Relaxed structures: Ta6AlGe

One point defect at a time was put into Ta6AlGe: Al-on-Ge antisite; Ge-on-Ta antisite; C interstitial. The perfect cell has 32 atoms. Its lattice was held, and the atoms relaxed.

Ta6AlGe (Pm-3), relaxed in PBEsol:
{"group": "Pm-3", "cell": {"a": 5.134}, "sites": [["Al", "1a", 0, 0, 0], ["Ge", "1b", 0.5, 0.5, 0.5], ["Ta", "6g", 0, 0.2492, 0.5]]}

A neutral Al-on-Ge antisite in Ta6AlGe (Pm-3), 32-atom cell, relaxed in r2SCAN:
{"group": "Im-3", "cell": {"a": 10.328}, "sites": [["Al", "2a", 0, 0, 0], ["Al", "8c", 0.25, 0.25, 0.25], ["Ge", "6b", 0, 0, 0.5], ["Ta", "24g", 0, 0.2489, 0.3745], ["Ta", "24g", 0, 0.2511, 0.1252]]}

A neutral Al-on-Ge antisite in Ta6AlGe (Pm-3), 32-atom cell, relaxed in PBEsol:
{"group": "Im-3", "cell": {"a": 10.268}, "sites": [["Al", "2a", 0, 0, 0], ["Al", "8c", 0.25, 0.25, 0.25], ["Ge", "6b", 0, 0, 0.5], ["Ta", "24g", 0, 0.2487, 0.3746], ["Ta", "24g", 0, 0.2513, 0.1251]]}

A neutral Ge-on-Ta antisite in Ta6AlGe (Pm-3), 32-atom cell, relaxed in r2SCAN:
{"group": "Imm2", "cell": {"a": 10.328, "b": 10.328, "c": 10.328}, "sites": [["Al", "4c", 0.2425, 0, 0.2466], ["Al", "4c", 0.2495, 0.5, 0.2499], ["Ge", "2b", 0, 0.5, 0.8716], ["Ge", "4d", 0, 0.2385, 0.0059], ["Ge", "4d", 0, 0.2502, 0.4999], ["Ta", "2a", 0, 0, 0.1258], ["Ta", "2a", 0, 0, 0.3752], ["Ta", "2a", 0, 0, 0.6264], ["Ta", "2a", 0, 0, 0.8746], ["Ta", "2b", 0, 0.5, 0.121], ["Ta", "2b", 0, 0.5, 0.3729], ["Ta", "2b", 0, 0.5, 0.6254], ["Ta", "8e", 0.1257, 0.2476, 0.7479], ["Ta", "8e", 0.1261, 0.2509, 0.25], ["Ta", "8e", 0.2476, 0.3752, 0.5016], ["Ta", "8e", 0.2487, 0.125, 0.5012]]}

A neutral Ge-on-Ta antisite in Ta6AlGe (Pm-3), 32-atom cell, relaxed in PBEsol:
{"group": "Imm2", "cell": {"a": 10.268, "b": 10.268, "c": 10.268}, "sites": [["Al", "4c", 0.2433, 0, 0.2467], ["Al", "4c", 0.2496, 0.5, 0.25], ["Ge", "2b", 0, 0.5, 0.8718], ["Ge", "4d", 0, 0.2394, 0.0057], ["Ge", "4d", 0, 0.2503, 0.4998], ["Ta", "2a", 0, 0, 0.1256], ["Ta", "2a", 0, 0, 0.3749], ["Ta", "2a", 0, 0, 0.6261], ["Ta", "2a", 0, 0, 0.875], ["Ta", "2b", 0, 0.5, 0.1216], ["Ta", "2b", 0, 0.5, 0.3728], ["Ta", "2b", 0, 0.5, 0.6249], ["Ta", "8e", 0.1255, 0.2478, 0.7482], ["Ta", "8e", 0.126, 0.2509, 0.2499], ["Ta", "8e", 0.2479, 0.375, 0.5016], ["Ta", "8e", 0.2487, 0.125, 0.5011]]}

A neutral C interstitial in Ta6AlGe (Pm-3), 32-atom cell, relaxed in r2SCAN:
33
Lattice="5.1641 5.1641 5.1641 -5.1641 5.1641 -5.1641 -5.1641 5.1641 5.1641" pbc="T T T"
C -4.63 6.324 -3.486
Ta -3.796 4.889 -2.395
Ta -5.11 7.71 -1.404
Ta -2.595 3.917 0.011
Ta -2.615 6.496 0.006
Ta -7.709 9.079 -0.036
Ta -2.563 9.102 -0.014
Ta -0.243 2.923 1.169
Ta -5.138 7.799 1.219
Ta -0.016 7.771 1.292
Ta 1.243 5.169 2.543
Ta -3.894 10.346 2.54
Ta -6.431 10.411 2.529
Ta -1.257 10.413 2.549
Ta -3.904 5.208 2.618
Ta -1.319 5.291 2.577
Ge -2.589 7.828 2.586
Ta -5.153 7.821 3.789
Ta -0.044 7.713 3.881
Ta -5.112 12.963 3.874
Al -0.037 5.167 5.128
Al 5.083 5.176 5.132
Ta 2.454 6.504 5.124
Ta -2.589 9.07 5.139
Al -5.156 10.48 5.093
Ta -2.58 11.647 5.11
Al -0.026 10.353 5.203
Ta -2.778 6.484 5.353
Ta -0.036 7.784 6.457
Ge 2.531 7.786 7.737
Ta -1.296 10.427 7.728
Ge -2.548 12.846 7.678
Ge -2.445 7.89 7.837

A neutral C interstitial in Ta6AlGe (Pm-3), 32-atom cell, relaxed in PBEsol:
33
Lattice="5.134 5.134 5.134 -5.134 5.134 -5.134 -5.134 5.134 5.134" pbc="T T T"
C -4.584 6.305 -3.446
Ta -3.77 4.843 -2.378
Ta -5.071 7.654 -1.405
Ta -2.587 3.896 0.015
Ta -2.594 6.46 0.009
Ta -7.672 9.024 -0.039
Ta -2.549 9.046 -0.014
Ta -0.252 2.917 1.156
Ta -5.112 7.757 1.211
Ta -0.02 7.728 1.283
Ta 1.236 5.138 2.524
Ta -3.869 10.28 2.518
Ta -6.395 10.353 2.515
Ta -1.246 10.363 2.534
Ta -3.882 5.176 2.606
Ta -1.316 5.264 2.562
Ge -2.573 7.784 2.574
Ta -5.118 7.765 3.767
Ta -5.083 12.891 3.848
Ta -0.042 7.667 3.859
Al -0.04 5.134 5.095
Al 5.054 5.152 5.108
Ta 2.443 6.467 5.095
Ta -2.575 9.018 5.104
Al -5.122 10.423 5.055
Ta -2.558 11.581 5.079
Al -0.027 10.291 5.176
Ta -2.763 6.448 5.331
Ta -0.043 7.734 6.419
Ge -2.528 12.762 7.632
Ge 2.513 7.739 7.693
Ta -1.292 10.364 7.683
Ge -2.44 7.842 7.788
